Relaxed surfaces of Zr4Co4Si7 (I4/mmm)

Miller indices refer to the conventional cell with roughly a = 12.9 Å, c = 5.1 Å. A slab's termination, or an adsorbate's site, needn't be the most stable one. Unless it was free, the lattice is the bulk crystal's, which may come from another functional.

A (110) slab (8 Co, 14 Si and 8 Zr atoms), relaxed in RPBE with the first 17 atoms held:
30
Lattice="5.1118 0 0 2.5559 9.2013 0 0 0 23.2242" pbc="T T F"
Si 2.556 3.557 6.34
Si 5.112 5.644 6.34
Si 2.556 0 6.458
Co 1.293 1.837 7.215
Co 3.818 1.837 7.215
Co 3.849 7.364 7.215
Co 6.374 7.364 7.215
Si 0 0 7.696
Si 5.112 3.718 7.765
Si 2.556 5.483 7.765
Si 2.556 2.782 8.911
Si 5.112 6.42 8.911
Zr 2.556 0 9.158
Co 1.278 4.601 9.803
Co 3.834 4.601 9.803
Zr 5.112 1.813 9.88
Zr 2.556 7.388 9.88
Zr 2.556 2.51 11.628
Zr 5.112 6.692 11.628
Si 1.256 0 11.724
Si 3.856 0 11.724
Si 5.112 3.885 11.674
Si 2.556 5.316 11.674
Zr 5.112 1.909 13.53
Co 1.278 4.601 13.491
Co 3.834 4.601 13.491
Zr 2.556 7.292 13.53
Zr 2.556 0 14.19
Si 2.556 2.823 14.382
Si 5.112 6.378 14.382

A (110) slab (8 Co, 14 Si and 8 Zr atoms), relaxed in RPBE with the first 13 atoms held:
30
Lattice="5.1118 0 0 2.5559 9.2013 0 0 0 23.2242" pbc="T T F"
Si 2.556 2.818 6.296
Si 5.112 6.383 6.296
Zr 2.556 0 6.534
Zr 5.112 1.895 7.182
Co 1.278 4.601 7.209
Co 3.834 4.601 7.209
Zr 2.556 7.306 7.182
Si 1.274 0 9.032
Si 3.838 0 9.032
Zr 2.556 2.534 9.032
Si 5.112 3.881 9.032
Si 2.556 5.321 9.032
Zr 5.112 6.667 9.032
Zr 5.112 1.824 10.846
Zr 2.556 7.377 10.846
Co 1.278 4.601 10.928
Co 3.834 4.601 10.928
Zr 2.556 0 11.5
Si 2.556 2.8 11.766
Si 5.112 6.401 11.766
Si 0 0 13.012
Si 5.11 3.718 12.97
Si 2.557 5.483 12.97
Co 1.295 1.839 13.472
Co 3.813 1.84 13.474
Co 3.855 7.361 13.474
Co 6.372 7.362 13.472
Si 2.556 0 14.209
Si 2.547 3.543 14.366
Si 5.121 5.658 14.366

A (110) slab with H added as an adsorbate (16 Co, 1 H, 28 Si and 16 Zr atoms), relaxed in RPBE with the first 34 atoms held:
61
Lattice="2.5559 9.2013 0 -10.2236 0 0 0 0 23.2242" pbc="T T F"
Si -7.668 3.557 6.34
Si -2.556 3.557 6.34
Si -5.112 5.644 6.34
Si 0 5.644 6.34
Si -7.668 0 6.458
Si -2.556 0 6.458
Co -8.93 1.837 7.215
Co -6.405 1.837 7.215
Co -3.818 1.837 7.215
Co -1.293 1.837 7.215
Co -6.374 7.364 7.215
Co -3.849 7.364 7.215
Co -1.263 7.364 7.215
Co 1.263 7.364 7.215
Si -5.112 0 7.696
Si 0 0 7.696
Si -5.112 3.718 7.765
Si 0 3.718 7.765
Si -7.668 5.483 7.765
Si -2.556 5.483 7.765
Si -7.668 2.782 8.911
Si -2.556 2.782 8.911
Si -5.112 6.42 8.911
Si 0 6.42 8.911
Zr -7.668 0 9.158
Zr -2.556 0 9.158
Co -6.39 4.601 9.803
Co -3.834 4.601 9.803
Co -1.278 4.601 9.803
Co 1.278 4.601 9.803
Zr -5.112 1.813 9.88
Zr 0 1.813 9.88
Zr -7.668 7.388 9.88
Zr -2.556 7.388 9.88
Zr -7.668 2.513 11.635
Zr -2.557 2.512 11.628
Zr -5.112 6.69 11.634
Zr -0.003 6.687 11.63
Si -8.973 0 11.719
Si -6.378 0.001 11.697
Si -3.848 0 11.724
Si -5.11 3.883 11.68
Si -0.004 3.889 11.671
Si -7.665 5.311 11.672
Si -2.559 5.32 11.679
Si 1.302 9.2 11.719
Zr -5.112 1.874 13.545
Zr -0.009 1.933 13.54
Co -6.388 4.587 13.497
Co -3.834 4.608 13.494
Co -1.283 4.604 13.495
Co 1.276 4.602 13.491
Zr -7.673 7.264 13.541
Zr -2.562 7.332 13.544
Zr -2.511 0 14.182
Zr -5.119 9.2 14.179
Si -7.676 2.82 14.393
Si -2.571 2.818 14.385
Si -5.122 6.382 14.391
Si -0.014 6.38 14.386
H -5.549 0.001 14.603

A (110) slab with H added as an adsorbate (16 Co, 1 H, 28 Si and 16 Zr atoms), relaxed in RPBE with the first 26 atoms held:
61
Lattice="2.5559 9.2013 0 -10.2236 0 0 0 0 23.2242" pbc="T T F"
Si -7.668 2.818 6.296
Si -2.556 2.818 6.296
Si -5.112 6.383 6.296
Si 0 6.383 6.296
Zr -7.668 0 6.534
Zr -2.556 0 6.534
Zr -5.112 1.895 7.182
Zr 0 1.895 7.182
Co -6.39 4.601 7.209
Co -3.834 4.601 7.209
Co -1.278 4.601 7.209
Co 1.278 4.601 7.209
Zr -7.668 7.306 7.182
Zr -2.556 7.306 7.182
Si -8.95 0 9.032
Si -6.385 0 9.032
Si -3.838 0 9.032
Si -1.274 0 9.032
Zr -7.668 2.534 9.032
Zr -2.556 2.534 9.032
Si -5.112 3.881 9.032
Si 0 3.881 9.032
Si -7.668 5.321 9.032
Si -2.556 5.321 9.032
Zr -5.112 6.667 9.032
Zr 0 6.667 9.032
Zr -5.109 1.832 10.842
Zr -0.003 1.828 10.842
Zr -2.556 7.382 10.845
Co -3.83 4.605 10.926
Co -1.281 4.606 10.927
Zr -7.669 7.368 10.861
Co -6.391 4.59 10.958
Co 1.277 4.594 10.958
Zr -2.554 0.001 11.494
Zr -5.115 9.193 11.5
Si -7.672 2.779 11.732
Si -2.555 2.797 11.755
Si -5.112 6.396 11.774
Si 0 6.405 11.766
Si -10.216 0.009 13.005
Si -5.118 0.02 12.997
Si -5.166 3.726 13.001
Si 0.048 3.722 12.999
Si -7.671 5.461 13.009
Si -2.564 5.508 12.968
Co -8.915 1.847 13.447
Co -6.426 1.845 13.443
Co -3.819 1.863 13.466
Co -1.291 1.856 13.469
Co -6.377 7.359 13.482
Co -3.855 7.385 13.471
Co -1.266 7.389 13.463
Co 1.259 7.37 13.478
Si -7.685 0.032 14.215
Si -2.554 0.023 14.2
Si -2.552 3.557 14.336
Si -0.045 5.695 14.346
Si -7.667 3.54 14.404
Si -5.074 5.693 14.369
H -7.668 3.864 15.878
